Relaxed structures from a DFT study of an O vacancy in a stack of monoclinic HfO2(010) between TiN(001) electrodes

They can include metastable forms and reference structures, such as a clean host or a free molecule. Learned potentials proposed many of the starting structures, and made any amorphous part.

A periodic cell (Hf56N60O111Ti60), relaxed in r2SCAN:
287
Lattice="10.59 0 0 3.6134 10.0883 0 0.1023 0.1834 29.9502" pbc="T T T"
Ti 3.289 1.371 0.03
N 5.954 5.288 0.006
N 12.411 6.143 0.022
Ti 6.27 7.396 0.015
Ti 8.642 9.079 0.006
N 6.572 9.463 0.018
N 9.411 0.231 0.065
Ti 7.37 0.648 0.051
N 5.307 1.077 0.068
Ti 9.702 2.335 0.07
Ti 5.704 3.158 0.051
Ti 1.469 4.101 0.063
Ti 8.026 4.883 0.056
N 10.704 8.649 0.065
Ti 4.475 9.823 0.069
Ti 12.691 8.237 0.165
N 7.373 0.663 2.14
N 3.262 1.493 2.087
Ti 1.206 1.913 2.093
N 9.742 2.355 2.116
Ti 7.69 2.773 2.116
N 5.636 3.184 2.105
Ti 3.58 3.615 2.067
N 1.521 4.018 2.11
Ti 10.065 4.463 2.108
N 8.001 4.872 2.105
Ti 5.945 5.293 2.106
N 3.89 5.704 2.095
Ti 12.415 6.108 2.138
N 10.365 6.551 2.124
Ti 8.31 6.972 2.106
N 6.266 7.375 2.098
Ti 4.22 7.787 2.092
N 12.732 8.228 2.131
N 8.619 9.065 2.13
Ti 6.58 9.47 2.127
N 4.508 9.898 2.116
Ti 9.424 0.264 2.155
Ti 5.311 1.069 2.153
Ti 10.652 8.645 2.167
N 9.429 0.243 4.235
N 5.318 1.084 4.239
Ti 3.261 1.507 4.209
N 1.209 1.92 4.2
Ti 9.743 2.349 4.217
N 7.686 2.769 4.23
Ti 5.629 3.197 4.199
N 3.577 3.599 4.212
Ti 1.521 4.028 4.213
N 10.055 4.447 4.243
Ti 8.002 4.87 4.238
N 5.945 5.28 4.226
Ti 3.895 5.693 4.237
N 12.425 6.123 4.246
N 8.313 6.965 4.245
Ti 6.258 7.371 4.241
N 4.202 7.798 4.21
Ti 12.731 8.226 4.247
N 6.566 9.482 4.235
Ti 4.508 9.899 4.215
Ti 7.379 0.668 4.26
Ti 10.361 6.546 4.275
N 10.676 8.652 4.267
Ti 8.628 9.052 4.26
Ti 9.443 0.251 6.326
Ti 5.32 1.106 6.324
N 3.264 1.498 6.322
Ti 1.222 1.934 6.288
N 9.742 2.344 6.325
Ti 7.668 2.778 6.34
Ti 3.576 3.585 6.335
N 1.525 4.021 6.336
N 3.888 5.693 6.34
N 6.256 7.37 6.335
Ti 4.207 7.79 6.32
N 12.739 8.231 6.337
N 4.514 9.904 6.315
N 7.38 0.672 6.366
N 5.623 3.185 6.38
Ti 10.055 4.442 6.394
N 7.992 4.86 6.354
Ti 5.937 5.261 6.35
Ti 12.423 6.119 6.368
N 10.372 6.546 6.358
Ti 8.32 6.954 6.398
Ti 10.667 8.653 6.394
N 8.624 9.076 6.353
Ti 6.572 9.48 6.355
Ti 7.39 0.789 8.421
Ti 3.247 1.515 8.392
N 1.22 1.924 8.363
Ti 9.793 2.28 8.38
Ti 1.549 3.975 8.391
Ti 7.923 4.762 8.411
Ti 3.899 5.685 8.403
Ti 10.416 6.529 8.385
Ti 6.186 7.348 8.381
N 4.205 7.799 8.401
Ti 12.819 8.281 8.377
Ti 8.61 9.171 8.373
Ti 4.507 9.922 8.37
N 9.459 0.247 8.479
N 5.323 1.091 8.455
N 7.668 2.771 8.456
N 3.542 3.579 8.465
N 8.343 6.957 8.546
N 6.567 9.455 8.535
Ti 5.567 3.143 8.61
N 10.048 4.432 8.583
N 5.93 5.261 8.56
N 12.434 6.157 8.556
N 10.665 8.679 8.555
O 3.194 1.329 10.444
O 7.712 0.638 10.548
O 9.927 2.251 10.479
O 3.845 5.629 10.501
O 6.376 7.314 10.501
O 4.507 9.884 10.458
O 5.23 3.34 10.622
O 12.099 4.234 10.603
O 7.975 4.919 10.594
O 12.647 8.345 10.565
O 10.439 6.57 10.683
Hf 8.333 6.899 10.693
Hf 10.645 8.949 10.71
O 8.577 8.983 10.714
Hf 10.004 4.153 10.767
Hf 6.415 9.491 10.758
Hf 12.623 6.3 10.864
Hf 9.7 0.333 11.159
Hf 5.714 5.23 11.262
Hf 3.219 3.053 11.368
O 5.268 6.662 12.609
O 1.683 2.682 12.714
O 9.705 4.199 12.802
O 4.128 4.27 12.83
O 10.987 9.001 12.789
O 6.29 9.337 12.824
O 9.327 1.388 12.922
O 4.192 1.712 12.882
O 6.758 4.279 12.892
O 12.574 6.156 12.859
O 8.524 6.817 12.855
O 3.34 9.105 12.86
Hf 4.813 8.06 13.788
Hf 10.73 2.723 13.856
Hf 5.443 3.021 13.87
Hf 9.902 7.825 13.993
Hf 8.239 5.022 14.124
Hf 3.749 0.28 14.253
Hf 2.894 5.175 14.304
Hf 12.702 9.962 14.291
O 5.568 1.185 14.882
O 9.983 6.116 14.927
O 10.757 1.034 14.987
O 4.485 6.264 15.017
O 1.499 3.807 15.233
O 8.591 8.842 15.154
O 6.83 3.764 15.35
O 4.208 3.721 15.394
O 9.432 3.713 15.372
O 11.25 8.742 15.38
O 5.987 8.871 15.352
O 3.326 8.72 15.471
O 7.295 6.253 15.586
O 8.177 1.141 15.716
O 2.822 1.247 15.682
O 12.571 6.205 15.814
Hf 6.464 0.149 16.391
Hf 10.883 5.113 16.437
Hf 5.59 5.196 16.378
Hf 4.729 10.159 16.478
Hf 8.168 2.879 16.844
Hf 7.319 7.916 16.809
Hf 2.875 2.916 16.878
Hf 12.621 7.903 16.921
O 6.438 1.834 17.517
O 1.149 1.85 17.517
O 5.631 6.898 17.513
O 10.865 6.859 17.544
O 8.753 9.296 17.78
O 4.31 4.298 17.885
O 9.594 4.26 17.895
O 3.467 9.322 17.947
O 1.661 4.281 17.962
O 6.95 4.289 17.965
O 6.128 9.327 17.966
O 11.395 9.323 17.997
O 3.8 1.845 18.32
O 8.234 6.868 18.314
O 9.068 1.828 18.353
O 2.958 6.872 18.386
Hf 5.543 2.916 19.01
Hf 10.81 2.888 19.02
Hf 4.697 7.924 19.039
Hf 9.957 7.932 19
Hf 8.236 5.124 19.446
Hf 7.4 10.194 19.429
Hf 2.96 5.135 19.466
Hf 12.672 10.194 19.463
O 5.534 1.16 20.099
O 10.807 1.156 20.092
O 4.701 6.181 20.106
O 9.968 6.2 20.112
O 6.83 3.743 20.485
O 1.53 3.756 20.461
O 5.961 8.815 20.466
O 8.606 8.813 20.536
O 11.246 8.798 20.501
O 9.462 3.74 20.564
O 4.189 3.752 20.576
O 3.318 8.801 20.567
O 2.886 1.152 20.905
O 7.312 6.2 20.903
O 8.17 1.152 20.981
O 12.648 6.199 20.952
Hf 1.122 0.152 21.59
Hf 5.624 5.139 21.617
Hf 10.893 5.141 21.581
Hf 10.041 10.218 21.615
Hf 2.903 2.85 22.048
Hf 7.317 7.914 22.006
Hf 12.626 7.941 22.028
Hf 8.23 2.865 22.128
O 1.161 1.87 22.682
O 10.923 6.838 22.74
O 5.576 6.892 22.702
O 6.463 1.802 22.827
O 9.614 4.346 23.041
O 1.753 4.265 23.093
O 4.323 4.286 23.111
O 6.948 4.252 23.133
O 6.125 9.346 23.072
O 8.729 9.344 23.085
O 11.405 9.309 23.121
O 3.446 9.405 23.053
O 8.236 6.86 23.46
O 3.741 1.839 23.606
O 9.277 1.832 23.553
O 2.946 6.971 23.593
Hf 10.891 3.053 24.215
Hf 9.938 7.9 24.169
Hf 4.707 8.117 24.165
Hf 5.474 2.909 24.278
Hf 3.006 5.217 24.546
Hf 7.339 10.081 24.63
Hf 12.614 10.104 24.65
Hf 8.179 5.157 24.665
O 5.195 1.256 25.528
O 11.87 4.796 25.457
O 4.735 6.557 25.52
O 0.932 1.839 25.634
O 9.389 3.763 25.644
O 6.8 3.904 25.635
O 9.631 6.362 25.589
O 8.556 8.725 25.596
O 11.149 8.873 25.569
O 5.864 9.067 25.612
O 4.15 3.971 25.727
O 3.297 8.867 25.689
O 7.96 1.343 25.757
Hf 9.998 10.147 26.612
Hf 5.994 5.419 26.913
Hf 10.539 4.853 27.057
Hf 7.917 2.823 27.243
Hf 8.489 7.3 27.25
Hf 4.547 8.117 27.231
Hf 1.168 1.814 27.622
O 3.19 1.808 27.8
Hf 3.714 3.737 27.779
O 4.078 5.941 27.846
O 6.416 7.363 27.752
O 9.882 2.783 27.885
O 5.839 3.511 27.895
O 1.649 4.024 27.885
O 10.354 6.647 27.93
O 4.495 9.981 27.939
O 8.884 9.195 27.989
O 7.341 1.038 28.058
N 8.411 7.141 29.848
N 4.275 7.989 29.759
N 1.286 2.058 29.89
N 7.809 2.98 29.864
N 3.686 3.785 29.89
N 10.157 4.65 29.933
Ti 3.99 5.975 29.944
Ti 10.494 6.754 29.943
